Relaxed surfaces of O6ThYTiK (P4/nmm)

Miller indices refer to the conventional cell with roughly a = 3.9 Å, c = 18.7 Å. A slab's termination, or an adsorbate's site, needn't be the most stable one. Unless it was free, the lattice is the bulk crystal's, which may come from another functional.

A (001) slab (2 K, 12 O, 2 Th, 2 Ti and 2 Y atoms), relaxed in r2SCAN+rVV10:
20
Lattice="3.8732 0 0 0 3.8732 0 0 0 31.5707" pbc="T T F"
K 2.905 2.905 7.82
O 0.968 0.968 7.973
Ti 0.968 0.968 9.691
O 2.905 0.968 10.15
O 0.968 2.905 10.15
Y 2.905 2.905 11.804
O 2.905 0.968 12.955
O 0.968 2.905 12.955
Th 0.968 0.968 14.369
O 2.905 0.968 15.785
O 0.968 2.905 15.785
Th 2.905 2.905 17.202
O 2.905 0.968 18.616
O 0.968 2.905 18.616
Y 0.968 0.968 19.767
O 2.905 0.968 21.421
O 0.968 2.905 21.421
Ti 2.905 2.905 21.88
O 2.905 2.905 23.598
K 0.968 0.968 23.751

A (102) slab (6 K, 36 O, 6 Th, 6 Ti and 6 Y atoms), relaxed in r2SCAN+rVV10:
60
Lattice="3.8732 0 0 0 20.0598 0 0 0 27.3468" pbc="T T F"
O 2.905 4.597 7.831
Ti 0.968 5.037 8.223
O 0.968 1.544 8.534
O 0.968 6.646 8.754
Y 2.905 2.47 9.123
O 2.905 18.25 9.147
K 0.968 9.409 9.55
Th 0.968 19.483 9.745
O 0.968 4.05 9.755
O 0.968 14.925 9.854
O 2.905 0.69 10.355
Th 2.905 16.176 10.392
K 2.905 6.238 10.615
O 2.905 11.587 10.665
O 0.968 17.475 10.972
Y 0.968 13.117 11.203
O 2.905 8.807 11.337
O 2.905 3.275 11.422
Ti 0.968 3.697 11.744
O 2.905 14.186 11.68
Ti 2.905 10.411 12.061
O 0.968 20.014 12.075
O 0.968 5.29 12.398
O 0.968 10.756 12.399
Y 2.905 1.026 12.605
O 2.905 16.704 12.734
K 0.968 7.907 13.102
O 0.968 2.515 13.203
Th 0.968 17.984 13.335
O 0.968 13.369 13.429
O 2.905 19.272 13.918
Th 2.905 14.657 14.012
O 2.905 10.066 14.143
K 2.905 4.675 14.244
O 0.968 15.937 14.613
Y 0.968 11.555 14.742
O 2.905 1.825 14.948
O 2.905 7.291 14.949
Ti 0.968 2.17 15.286
O 2.905 12.627 15.272
Ti 2.905 8.884 15.603
O 0.968 18.455 15.667
O 0.968 9.306 15.925
O 0.968 3.774 16.01
Y 2.905 19.524 16.144
O 2.905 15.166 16.375
O 0.968 0.994 16.682
K 0.968 6.344 16.732
O 0.968 11.892 16.991
Th 0.968 16.465 16.955
O 2.905 17.716 17.493
O 2.905 8.531 17.592
Th 2.905 13.158 17.601
K 2.905 3.172 17.796
Y 0.968 10.112 18.224
O 0.968 14.391 18.2
O 2.905 5.936 18.593
O 2.905 11.037 18.813
Ti 2.905 7.544 19.124
O 0.968 7.984 19.516

A (203) slab (12 K, 72 O, 12 Th, 12 Ti and 12 Y atoms), relaxed in r2SCAN+rVV10 with the first 52 atoms held:
120
Lattice="3.8732 0 0 0 38.7888 0 0 0 28.7056" pbc="T T F"
O 2.905 28.141 12.012
Th 2.905 15.432 12.081
O 0.968 3.344 12.345
O 2.905 22.738 12.345
O 0.968 16.784 12.505
Ti 0.968 23.177 12.483
Ti 2.905 29.785 12.528
O 2.905 36.178 12.505
O 2.905 10.829 12.665
O 0.968 30.224 12.665
Th 0.968 37.53 12.929
K 2.905 5.579 13.047
O 0.968 24.821 12.999
Y 0.968 12.405 13.16
O 2.905 0.09 13.353
O 0.968 19.484 13.353
O 2.905 13.503 13.505
O 0.968 32.898 13.505
Y 2.905 20.583 13.698
K 0.968 27.409 13.811
O 2.905 8.167 13.859
Th 2.905 34.247 13.928
O 2.905 2.764 14.193
O 0.968 22.158 14.193
Ti 0.968 3.202 14.33
Ti 2.905 9.811 14.375
O 2.905 16.204 14.353
O 0.968 35.598 14.353
O 0.968 10.249 14.513
O 2.905 29.643 14.513
O 0.968 4.846 14.846
Th 0.968 17.555 14.777
K 2.905 24.393 14.894
Y 0.968 31.219 15.008
O 2.905 18.904 15.201
O 0.968 38.298 15.201
O 0.968 12.923 15.353
O 2.905 32.317 15.353
Y 2.905 0.608 15.546
K 0.968 7.434 15.659
O 2.905 26.981 15.707
Th 2.905 14.272 15.776
O 0.968 2.184 16.04
O 2.905 21.578 16.04
O 0.968 15.623 16.201
Ti 0.968 22.017 16.178
Ti 2.905 28.625 16.223
O 2.905 35.018 16.201
O 2.905 9.669 16.361
O 0.968 29.063 16.361
Th 0.968 36.369 16.625
O 0.968 23.66 16.694
O 0.968 1.762 7.802
Y 2.905 2.806 8.354
O 2.905 23.612 8.566
O 0.968 4.383 8.749
O 2.905 37.331 8.749
Ti 0.968 24.1 8.903
Th 0.968 38.62 9.194
K 2.905 6.668 9.255
O 0.968 25.737 9.296
O 0.968 20.622 9.602
O 2.905 1.171 9.684
O 0.968 34.106 9.8
Y 2.905 21.613 10.067
K 0.968 28.844 10.115
Th 2.905 35.395 10.213
O 2.905 9.201 10.314
O 2.905 3.822 10.523
O 0.968 23.235 10.524
Ti 0.968 4.355 10.592
O 2.905 17.398 10.619
O 0.968 11.287 10.746
O 0.968 36.761 10.658
Ti 2.905 10.822 10.805
O 2.905 30.819 10.949
O 0.968 6.033 11.075
Th 0.968 18.663 11.079
K 2.905 25.65 11.18
Y 0.968 32.398 11.327
O 0.968 0.641 11.46
O 2.905 20.019 11.52
O 0.968 14.183 11.687
O 2.905 33.542 11.682
Y 2.905 1.765 11.855
K 0.968 8.47 11.969
K 2.905 4.543 16.736
Y 0.968 11.247 16.851
O 0.968 18.259 17.024
O 2.905 37.618 17.019
O 2.905 12.372 17.246
O 0.968 31.783 17.186
Y 2.905 19.403 17.379
K 0.968 26.151 17.525
O 2.905 6.98 17.631
Th 2.905 33.139 17.627
O 0.968 20.983 17.757
Ti 0.968 2.191 17.901
O 2.905 1.726 17.96
O 2.905 15.041 18.048
Ti 2.905 8.658 18.113
O 0.968 34.404 18.087
O 0.968 9.191 18.183
O 2.905 28.567 18.182
O 0.968 3.812 18.391
Th 0.968 16.407 18.493
K 2.905 22.958 18.59
Y 0.968 30.188 18.639
O 2.905 17.695 18.905
O 0.968 11.842 19.021
O 2.905 31.18 19.103
O 2.905 26.065 19.41
K 0.968 6.345 19.451
Th 2.905 13.182 19.512
Ti 2.905 27.702 19.803
O 2.905 8.63 19.956
O 0.968 14.471 19.957
O 0.968 28.189 20.139
Y 0.968 10.206 20.352
O 2.905 11.251 20.903

A (203) slab (12 K, 72 O, 12 Th, 12 Ti and 12 Y atoms), relaxed in r2SCAN+rVV10 with the first 52 atoms held:
120
Lattice="3.8732 0 0 0 38.7888 0 0 0 28.8742" pbc="T T F"
Th 0.968 18.715 12.09
O 0.968 6.006 12.159
K 2.905 25.553 12.207
Y 0.968 32.379 12.32
O 0.968 0.67 12.513
O 2.905 20.064 12.513
O 0.968 14.083 12.665
O 2.905 33.478 12.665
Y 2.905 1.768 12.858
K 0.968 8.595 12.972
O 2.905 28.141 13.02
Th 2.905 15.432 13.089
O 0.968 3.344 13.353
O 2.905 22.738 13.353
O 0.968 16.784 13.513
Ti 0.968 23.177 13.491
Ti 2.905 29.785 13.536
O 2.905 36.178 13.513
O 2.905 10.829 13.673
O 0.968 30.224 13.673
Th 0.968 37.53 13.938
O 0.968 24.821 14.007
K 2.905 5.579 14.055
Y 0.968 12.405 14.168
O 2.905 0.09 14.361
O 0.968 19.484 14.361
O 2.905 13.503 14.513
O 0.968 32.898 14.513
Y 2.905 20.583 14.706
K 0.968 27.409 14.819
O 2.905 8.167 14.867
Th 2.905 34.247 14.937
O 2.905 2.764 15.201
O 0.968 22.158 15.201
Ti 0.968 3.202 15.338
Ti 2.905 9.811 15.383
O 2.905 16.204 15.361
O 0.968 35.598 15.361
O 0.968 10.249 15.521
O 2.905 29.643 15.521
Th 0.968 17.555 15.785
O 0.968 4.846 15.854
K 2.905 24.393 15.902
Y 0.968 31.219 16.016
O 2.905 18.904 16.209
O 0.968 38.298 16.209
O 0.968 12.923 16.361
O 2.905 32.317 16.361
Y 2.905 0.608 16.554
K 0.968 7.434 16.667
O 2.905 26.981 16.715
Th 2.905 14.272 16.784
O 2.905 4.799 7.768
Ti 0.968 5.28 8.113
O 0.968 6.929 8.486
O 0.968 1.817 8.779
O 0.968 15.177 8.967
K 0.968 9.837 9.232
Y 2.905 2.802 9.256
Th 2.905 16.51 9.482
O 2.905 23.71 9.578
O 0.968 4.43 9.732
O 0.968 17.773 9.795
O 2.905 37.349 9.768
Ti 0.968 24.196 9.908
O 2.905 12.052 10.131
Th 0.968 38.627 10.228
O 0.968 25.838 10.29
K 2.905 6.776 10.362
Y 0.968 13.54 10.492
O 2.905 1.177 10.685
O 0.968 20.784 10.675
O 0.968 34.127 10.81
O 2.905 14.734 10.854
O 2.905 9.322 11.046
Y 2.905 21.703 11.084
K 0.968 28.748 11.122
Th 2.905 35.388 11.229
O 2.905 3.871 11.483
O 0.968 23.379 11.549
Ti 2.905 10.975 11.647
Ti 0.968 4.339 11.727
O 2.905 17.367 11.663
O 0.968 36.779 11.661
O 0.968 11.377 11.889
O 2.905 30.791 11.951
O 0.968 2.196 16.923
O 2.905 21.611 16.985
Ti 2.905 28.648 17.147
O 0.968 15.621 17.211
Ti 0.968 22.012 17.227
O 2.905 34.997 17.213
O 2.905 9.609 17.325
O 0.968 29.116 17.391
Th 0.968 36.388 17.645
K 2.905 4.24 17.752
Y 0.968 11.284 17.79
O 0.968 23.665 17.828
O 0.968 18.253 18.02
O 2.905 37.649 18.064
O 2.905 12.203 18.199
O 0.968 31.811 18.189
Y 2.905 19.447 18.382
K 0.968 26.211 18.512
O 2.905 7.15 18.584
Th 2.905 33.15 18.646
O 0.968 20.936 18.743
Ti 2.905 8.791 18.967
O 2.905 15.215 19.079
O 2.905 28.557 19.143
O 0.968 34.427 19.106
O 0.968 9.277 19.296
Th 0.968 16.478 19.392
K 2.905 23.15 19.643
Y 0.968 30.186 19.618
O 2.905 17.81 19.907
O 2.905 31.171 20.095
O 2.905 26.058 20.388
Ti 2.905 27.707 20.761
O 0.968 28.188 21.106

A (101) slab (6 K, 36 O, 6 Th, 6 Ti and 6 Y atoms), relaxed in r2SCAN+rVV10:
60
Lattice="3.8732 0 0 0 18.9048 0 0 0 26.5805" pbc="T T F"
O 2.905 5.185 7.818
O 0.968 15.414 7.979
Ti 0.968 5.69 8.119
O 0.968 7.372 8.333
Th 2.905 16.774 8.328
O 0.968 18.111 8.431
K 0.968 10.149 8.725
O 0.968 2.372 9.078
O 2.905 12.464 9.433
Y 2.905 3.327 9.473
Y 0.968 13.986 9.69
O 0.968 5.037 9.817
O 2.905 15.188 9.922
K 2.905 7.249 10.263
O 2.905 17.875 10.346
Th 0.968 0.391 10.522
O 2.905 9.868 10.616
O 2.905 1.702 10.946
Ti 2.905 11.572 11.038
O 0.968 11.985 11.277
O 2.905 4.475 11.58
Ti 0.968 4.972 11.825
O 0.968 14.75 11.792
Th 2.905 16.137 12.109
O 0.968 6.652 12.193
O 0.968 17.523 12.292
K 0.968 9.317 12.484
O 0.968 1.344 12.836
Y 2.905 2.464 13.116
O 2.905 11.654 13.111
O 0.968 4.076 13.47
Y 0.968 13.266 13.465
O 2.905 14.387 13.744
K 2.905 6.413 14.096
O 2.905 17.112 14.289
O 2.905 9.079 14.387
Th 0.968 18.498 14.471
O 2.905 0.981 14.789
Ti 2.905 10.759 14.756
O 0.968 11.255 15
O 2.905 3.746 15.303
Ti 0.968 4.159 15.543
O 0.968 14.029 15.634
O 0.968 5.862 15.965
Th 2.905 15.339 16.058
O 0.968 16.76 16.234
K 0.968 8.482 16.318
O 0.968 0.543 16.659
O 2.905 10.693 16.763
Y 2.905 1.744 16.89
O 0.968 3.267 17.147
Y 0.968 12.403 17.108
O 2.905 13.358 17.503
K 2.905 5.582 17.855
O 2.905 16.525 18.15
O 2.905 8.359 18.248
Th 0.968 17.862 18.253
Ti 2.905 10.041 18.462
O 2.905 0.317 18.602
O 0.968 10.546 18.763

A (103) slab (8 K, 48 O, 8 Th, 8 Ti and 8 Y atoms), relaxed in r2SCAN+rVV10:
80
Lattice="3.8732 0 0 0 21.8496 0 0 0 28.4581" pbc="T T F"
K 2.905 5.477 7.812
O 2.905 1.92 7.878
Ti 0.968 2.253 8.34
O 0.968 20.784 8.271
O 2.905 17.296 8.382
O 0.968 13.861 8.621
O 0.968 3.915 8.816
Y 2.905 21.498 8.998
O 2.905 10.483 9.088
Th 0.968 18.365 9.164
O 2.905 7.466 9.259
Th 2.905 14.985 9.328
Y 0.968 11.8 9.664
O 0.968 1.293 9.842
O 2.905 19.577 9.937
Ti 2.905 8.997 10.108
O 0.968 16.248 10.076
O 2.905 12.889 10.311
O 0.968 9.257 10.597
K 0.968 6.49 10.793
K 2.905 3.184 11.013
O 2.905 0.179 11.342
O 0.968 18.6 11.533
O 2.905 15.216 11.707
Ti 0.968 0.512 11.77
O 0.968 11.744 11.9
O 2.905 8.273 12.203
Y 2.905 19.534 12.218
O 2.905 5.417 12.499
Th 0.968 16.362 12.501
O 0.968 1.993 12.647
Th 2.905 12.938 12.643
Y 0.968 9.724 12.913
O 0.968 20.999 13.027
O 2.905 17.588 13.24
Ti 2.905 6.894 13.429
O 0.968 14.147 13.387
O 2.905 10.717 13.567
O 0.968 7.18 13.815
K 0.968 4.289 14.044
K 2.905 1.082 14.414
O 2.905 20.041 14.643
O 0.968 16.504 14.892
Ti 0.968 20.327 15.029
O 2.905 13.074 15.071
O 0.968 9.633 15.218
O 2.905 6.222 15.431
Y 2.905 17.497 15.546
O 2.905 3.378 15.811
Th 0.968 14.283 15.815
Th 2.905 10.859 15.957
O 0.968 21.804 15.959
Y 0.968 7.687 16.24
O 0.968 18.948 16.256
O 2.905 15.477 16.558
Ti 2.905 4.859 16.688
O 0.968 12.004 16.751
O 2.905 8.62 16.925
O 0.968 5.192 17.116
K 0.968 2.187 17.445
K 2.905 20.731 17.665
O 2.905 17.964 17.861
O 0.968 14.332 18.147
O 2.905 10.973 18.382
Ti 0.968 18.224 18.35
O 0.968 7.644 18.522
O 2.905 4.079 18.616
Y 2.905 15.421 18.794
Th 0.968 12.236 19.13
O 0.968 19.754 19.199
Th 2.905 8.856 19.294
O 0.968 16.737 19.37
Y 0.968 5.723 19.46
O 2.905 1.456 19.642
O 2.905 13.36 19.837
Ti 2.905 3.118 20.118
O 0.968 9.925 20.076
O 2.905 6.437 20.187
O 0.968 3.451 20.58
K 0.968 21.744 20.646
